Relaxed structures: Fm-3m Al(100) on I4/mmm TaNi2(001)

5 cells of Al(100) on 4 of TaNi2(001), with [031] along [010]; the film is strained by −0.3% and −0.3% in the plane and +0.5% along its normal. The learned potential PET-MAD placed the film on the substrate, for up to three pairs of terminations. DFT then relaxed up to 6 Å on each side of the interface, with the rest of the substrate held and the rest of the film rigid, and the same atoms of each slab alone.

The interface (Al30Ni24Ta12), relaxed in r2SCAN+rVV10:
66
Lattice="6.2696 0 0 0 6.2696 0 0 0 35.84" pbc="T T F"
Ni 1.562 1.565 6.895
Ni 4.697 1.565 6.895
Ni 1.562 4.7 6.895
Ni 4.697 4.7 6.895
Ta 3.13 3.131 8.121
Ta 6.265 3.131 8.121
Ta 3.13 6.266 8.121
Ta 6.265 6.266 8.121
Ni 1.565 1.569 9.473
Ni 4.7 1.569 9.473
Ni 1.565 4.704 9.473
Ni 4.7 4.704 9.473
Ni 3.133 0.001 10.739
Ni 6.267 0.001 10.739
Ni 3.133 3.136 10.739
Ni 6.267 3.136 10.739
Ta 1.567 1.567 12.044
Ta 4.702 1.567 12.044
Ta 1.567 4.702 12.044
Ta 4.702 4.702 12.044
Ni 0 0 13.269
Ni 3.135 3.135 13.299
Ni 3.135 0 13.388
Ni 0.001 3.135 13.388
Ni 1.707 1.695 14.699
Ni 4.575 1.706 14.699
Ni 1.696 4.563 14.699
Ni 4.564 4.574 14.699
Ta 0.001 6.269 15.622
Ta 3.136 0 15.979
Ta 0.001 3.134 15.979
Ta 3.136 3.134 16.357
Ni 4.875 1.227 17.214
Ni 1.229 1.395 17.214
Ni 5.044 4.873 17.214
Ni 1.397 5.042 17.214
Al 0.002 0 18.812
Al 2.921 1.279 18.765
Al 4.991 2.919 18.765
Al 1.281 3.35 18.764
Al 3.352 4.989 18.764
Al 4.412 0.613 20.877
Al 0.615 1.86 20.877
Al 3.137 3.135 20.869
Al 5.658 4.41 20.877
Al 1.862 5.656 20.877
Al 0.002 0 22.913
Al 2.513 1.251 22.851
Al 5.02 2.51 22.851
Al 1.254 3.759 22.852
Al 3.761 5.018 22.851
Al 4.391 0.627 24.852
Al 0.629 1.881 24.852
Al 3.137 3.135 24.852
Al 5.645 4.388 24.852
Al 1.883 5.642 24.852
Al 2.507 1.252 26.87
Al 5.015 2.506 26.87
Al 1.253 3.76 26.87
Al 3.761 5.014 26.87
Al -0.001 6.268 26.87
Al 4.389 0.625 28.904
Al 0.627 1.878 28.904
Al 3.135 3.132 28.904
Al 5.643 4.386 28.904
Al 1.881 5.64 28.904

The strained slab of Fm-3m Al(100) alone (Al30), relaxed in r2SCAN+rVV10:
30
Lattice="6.2696 0 0 0 6.2696 0 0 0 24" pbc="T T F"
Al 0.005 0.001 7.074
Al 2.513 1.255 7.074
Al 5.021 2.509 7.074
Al 1.259 3.763 7.074
Al 3.767 5.016 7.074
Al 4.394 0.628 9.075
Al 0.633 1.882 9.075
Al 3.14 3.136 9.075
Al 5.648 4.39 9.075
Al 1.886 5.644 9.075
Al 0.006 0.001 11.048
Al 2.514 1.255 11.048
Al 5.021 2.509 11.048
Al 1.26 3.763 11.048
Al 3.768 5.017 11.048
Al 4.394 0.628 13.012
Al 0.633 1.882 13.012
Al 3.14 3.136 13.012
Al 5.648 4.39 13.012
Al 1.887 5.644 13.012
Al 0.003 0 15.03
Al 2.511 1.254 15.03
Al 5.019 2.508 15.03
Al 1.257 3.762 15.03
Al 3.765 5.016 15.03
Al 4.392 0.626 17.064
Al 0.63 1.88 17.064
Al 3.138 3.134 17.064
Al 5.646 4.388 17.064
Al 1.884 5.642 17.064
